Relaxed structures: P-3m1 MgCl2(0001) on P3121 GaPO4(0001)

7 cells of MgCl2(0001) on 4 of GaPO4(0001), with [1-540] along [2-1-10]; the film is strained by +1.3% and +1.3% in the plane and −0.7% along its normal. The learned potential PET-MAD placed the film on the substrate, for up to three pairs of terminations. DFT then relaxed up to 6 Å on each side of the interface, with the rest of the substrate held and the rest of the film rigid, and the same atoms of each slab alone.

The interface (56 Cl, 24 Ga, 28 Mg, 96 O and 24 P atoms), relaxed in r2SCAN+rVV10:
228
Lattice="-4.8423 8.3872 0 -4.8423 -8.3872 0 0 0 57.6" pbc="T T F"
O -3.885 -2.095 6.973
O -1.464 2.099 6.973
O -6.316 2.332 7.227
O -3.895 6.525 7.227
Ga -7.645 3.088 8.242
Ga -5.223 7.281 8.242
O -4.115 -6.561 8.256
P -5.679 -6.438 8.272
O -6.507 -2.677 8.341
O -1.693 -2.368 8.256
P -3.258 -2.245 8.272
O -4.086 1.517 8.341
P -7.957 -2.513 8.432
P -5.536 1.681 8.432
O -3.637 -3.768 8.913
O -6.322 0.438 8.898
O -1.215 0.425 8.913
O -3.901 4.631 8.898
O -6.059 -5.518 9.458
O -8.521 -1.362 9.534
O -3.638 -1.324 9.458
O -6.099 2.831 9.534
Ga -5.096 -4.139 10.152
Ga -7.442 -0.014 10.243
Ga -2.675 0.055 10.152
Ga -5.021 4.179 10.243
O -6.072 -2.844 10.926
O -8.468 1.325 10.926
O -3.651 1.35 10.926
O -6.047 5.518 10.926
O -4.105 -4.752 11.63
O -1.684 -0.558 11.63
O -6.518 -0.537 11.724
O -4.097 3.657 11.724
P -3.514 -6.086 12.113
P -5.935 -1.893 12.113
P -1.093 -1.892 12.113
P -3.514 2.301 12.113
O -4.468 -1.696 12.505
O -6.889 2.497 12.505
O -2.047 2.497 12.505
O -4.468 6.691 12.505
O -4.245 -6.685 13.319
O -6.666 -2.492 13.319
O -1.823 -2.492 13.319
O -4.245 1.702 13.319
Ga -3.517 -2.295 13.952
Ga -5.938 1.898 13.952
Ga -1.096 1.898 13.952
Ga -3.517 6.092 13.952
O -4.194 -3.86 14.584
O -6.615 0.333 14.584
O -1.773 0.333 14.584
O -4.194 4.527 14.584
O -5.982 -5.366 15.398
O -8.403 -1.172 15.398
O -3.561 -1.172 15.398
O -5.982 3.021 15.398
P -5.078 -4.194 15.79
P -7.499 0 15.79
P -2.657 0 15.79
P -5.078 4.194 15.79
O -5.982 -3.021 16.183
O -8.403 1.172 16.183
O -3.561 1.172 16.183
O -5.982 5.366 16.183
O -4.194 -4.527 16.996
O -6.615 -0.333 16.996
O -1.773 -0.333 16.996
O -4.194 3.86 16.996
Ga -3.517 -6.092 17.629
Ga -5.938 -1.898 17.629
Ga -1.096 -1.898 17.629
Ga -3.517 2.295 17.629
O -4.245 -1.702 18.262
O -6.666 2.492 18.262
O -1.823 2.492 18.262
O -4.245 6.685 18.262
O -4.468 -6.691 19.075
O -6.889 -2.497 19.075
O -2.047 -2.497 19.075
O -4.468 1.696 19.075
P -3.514 -2.301 19.467
P -5.935 1.893 19.467
P -1.093 1.892 19.467
P -3.514 6.086 19.467
O -4.077 -3.67 19.86
O -6.498 0.524 19.86
O -1.656 0.524 19.86
O -4.077 4.718 19.86
O -6.089 -5.562 20.673
O -8.51 -1.369 20.673
O -3.668 -1.369 20.673
O -6.089 2.825 20.673
Ga -5.072 -4.194 21.306
Ga -7.493 0 21.306
Ga -2.65 0 21.306
Ga -5.072 4.194 21.306
O -6.089 -2.825 21.939
O -8.51 1.369 21.939
O -3.668 1.369 21.939
O -6.089 5.562 21.939
O -4.077 -4.718 22.752
O -6.499 -0.524 22.752
O -1.656 -0.524 22.752
O -4.077 3.67 22.752
P -3.602 -6.113 23.169
P -5.975 -1.906 23.154
P -3.51 2.297 23.157
P -5.911 6.499 23.153
O -4.498 -1.754 23.514
O -6.97 2.461 23.541
O -2.065 2.45 23.677
O -4.48 6.717 23.665
O -6.792 -2.468 24.315
O -1.841 -2.521 24.304
O -4.269 1.683 24.335
O -4.369 -6.732 24.359
Ga -3.508 -2.39 24.911
Ga -5.964 1.871 24.884
Ga -8.341 -2.106 25.219
Ga -1.172 1.856 25.196
O -4.164 -3.983 25.478
O -6.375 0.288 25.675
O -4.227 4.81 26.001
O -4.012 -1.02 26.085
O -1.98 0.472 26.18
O -6.107 3.163 26.191
O -5.695 -5.491 26.688
P -5.085 -4.084 26.722
O -8.284 -0.868 26.655
O -6.103 -2.952 26.767
P -5.515 4.541 26.812
O -1.66 -2.759 26.896
P -3.259 0.093 26.93
P -7.051 -0.037 27.025
O -4.134 1.349 27.127
O -7.317 1.317 27.754
Ga -4.704 -1.894 27.864
Ga -5.636 2.158 27.886
O -4.231 -3.729 27.995
O -6.101 -0.7 28.048
O -5.125 3.893 28.206
O -3.211 -0.672 28.265
Cl -5.454 1.749 30.423
Cl -2.675 4.2 30.525
Cl -4.078 -5.433 30.581
Cl -4.785 -1.853 30.585
Cl -8.266 -0.627 30.563
Cl -1.971 0.634 30.608
Cl -6.205 5.435 30.576
Mg -4.766 3.852 31.809
Mg -6.153 -5.782 31.925
Mg -3.366 -3.459 31.928
Mg -6.897 -2.219 31.914
Mg -0.641 -1 31.929
Mg -4.017 0.177 31.902
Mg -7.613 1.352 31.901
Cl -6.133 -0.188 33.199
Cl -3.45 2.217 33.211
Cl -6.796 3.327 33.213
Cl -4.785 -7.404 33.316
Cl -5.468 -3.795 33.276
Cl -2.726 -1.42 33.288
Cl -4.093 5.775 33.276
Cl -4.091 -5.406 36.341
Cl -4.783 -1.812 36.341
Cl -8.242 -0.614 36.341
Cl -2.016 0.584 36.341
Cl -5.475 1.783 36.341
Cl -2.708 4.179 36.341
Cl -6.167 5.377 36.341
Mg -6.167 -5.805 37.691
Mg -3.4 -3.409 37.691
Mg -6.859 -2.211 37.691
Mg -0.633 -1.013 37.691
Mg -4.092 0.185 37.691
Mg -7.55 1.384 37.691
Mg -4.783 3.78 37.691
Cl -4.783 -7.402 39.04
Cl -5.474 -3.808 39.04
Cl -2.707 -1.411 39.04
Cl -6.166 -0.213 39.04
Cl -3.399 2.183 39.04
Cl -6.858 3.381 39.04
Cl -4.091 5.778 39.04
Cl -4.091 -5.406 42.148
Cl -4.783 -1.812 42.148
Cl -8.242 -0.614 42.148
Cl -2.016 0.584 42.148
Cl -5.475 1.783 42.148
Cl -2.708 4.179 42.148
Cl -6.167 5.377 42.148
Mg -6.167 -5.805 43.497
Mg -3.4 -3.409 43.497
Mg -6.859 -2.211 43.497
Mg -0.633 -1.013 43.497
Mg -4.092 0.185 43.497
Mg -7.55 1.384 43.497
Mg -4.783 3.78 43.497
Cl -4.783 -7.402 44.847
Cl -5.474 -3.808 44.847
Cl -2.707 -1.411 44.847
Cl -6.166 -0.213 44.847
Cl -3.399 2.183 44.847
Cl -6.858 3.381 44.847
Cl -4.091 5.778 44.847
Cl -4.087 -5.406 47.934
Cl -4.779 -1.811 47.934
Cl -8.237 -0.613 47.934
Cl -2.011 0.585 47.934
Cl -5.47 1.783 47.934
Cl -2.703 4.179 47.934
Cl -6.162 5.378 47.934
Mg -6.162 -5.804 49.282
Mg -3.394 -3.408 49.282
Mg -6.853 -2.209 49.282
Mg -0.627 -1.011 49.282
Mg -4.086 0.187 49.282
Mg -7.545 1.385 49.282
Mg -4.778 3.782 49.282
Cl -4.78 -7.403 50.643
Cl -5.472 -3.808 50.643
Cl -2.705 -1.412 50.643
Cl -6.164 -0.214 50.643
Cl -3.396 2.183 50.643
Cl -6.855 3.381 50.643
Cl -4.088 5.777 50.643

The strained slab of P-3m1 MgCl2(0001) alone (56 Cl and 28 Mg atoms), relaxed in r2SCAN+rVV10:
84
Lattice="-4.8423 8.3872 0 -4.8423 -8.3872 0 0 0 33.6" pbc="T T F"
Cl -4.108 -5.394 6.761
Cl -4.801 -1.8 6.757
Cl -8.257 -0.599 6.761
Cl -2.032 0.596 6.759
Cl -5.491 1.798 6.763
Cl -2.722 4.192 6.76
Cl -6.181 5.39 6.761
Mg -6.184 -5.793 8.118
Mg -3.418 -3.395 8.117
Mg -6.876 -2.196 8.118
Mg -0.649 -0.997 8.119
Mg -4.109 0.198 8.117
Mg -7.567 1.399 8.119
Mg -4.799 3.793 8.118
Cl -4.797 -7.388 9.467
Cl -5.491 -3.796 9.465
Cl -2.723 -1.399 9.464
Cl -6.182 -0.2 9.466
Cl -3.416 2.193 9.464
Cl -6.873 3.395 9.465
Cl -4.106 5.789 9.466
Cl -4.1 -5.397 12.541
Cl -4.791 -1.803 12.541
Cl -8.25 -0.605 12.541
Cl -2.024 0.594 12.541
Cl -5.483 1.792 12.541
Cl -2.716 4.188 12.541
Cl -6.175 5.386 12.541
Mg -6.175 -5.796 13.89
Mg -3.408 -3.4 13.89
Mg -6.867 -2.202 13.89
Mg -0.641 -1.004 13.89
Mg -4.1 0.195 13.89
Mg -7.559 1.393 13.89
Mg -4.792 3.789 13.89
Cl -4.791 -7.393 15.239
Cl -5.483 -3.798 15.239
Cl -2.716 -1.402 15.239
Cl -6.174 -0.204 15.239
Cl -3.407 2.192 15.239
Cl -6.866 3.39 15.239
Cl -4.099 5.787 15.239
Cl -4.1 -5.397 18.347
Cl -4.791 -1.803 18.347
Cl -8.25 -0.605 18.347
Cl -2.024 0.594 18.347
Cl -5.483 1.792 18.347
Cl -2.716 4.188 18.347
Cl -6.175 5.386 18.347
Mg -6.175 -5.796 19.697
Mg -3.408 -3.4 19.697
Mg -6.867 -2.202 19.697
Mg -0.641 -1.004 19.697
Mg -4.1 0.195 19.697
Mg -7.559 1.393 19.697
Mg -4.792 3.789 19.697
Cl -4.791 -7.393 21.046
Cl -5.483 -3.798 21.046
Cl -2.716 -1.402 21.046
Cl -6.174 -0.204 21.046
Cl -3.407 2.192 21.046
Cl -6.866 3.39 21.046
Cl -4.099 5.787 21.046
Cl -4.095 -5.397 24.134
Cl -4.787 -1.802 24.134
Cl -8.246 -0.604 24.134
Cl -2.02 0.594 24.134
Cl -5.479 1.792 24.134
Cl -2.712 4.188 24.134
Cl -6.17 5.387 24.134
Mg -6.17 -5.795 25.481
Mg -3.403 -3.398 25.481
Mg -6.862 -2.2 25.481
Mg -0.636 -1.002 25.481
Mg -4.095 0.196 25.481
Mg -7.553 1.394 25.481
Mg -4.786 3.791 25.481
Cl -4.788 -7.394 26.843
Cl -5.48 -3.799 26.843
Cl -2.713 -1.403 26.843
Cl -6.172 -0.204 26.843
Cl -3.405 2.192 26.843
Cl -6.864 3.39 26.843
Cl -4.096 5.786 26.843
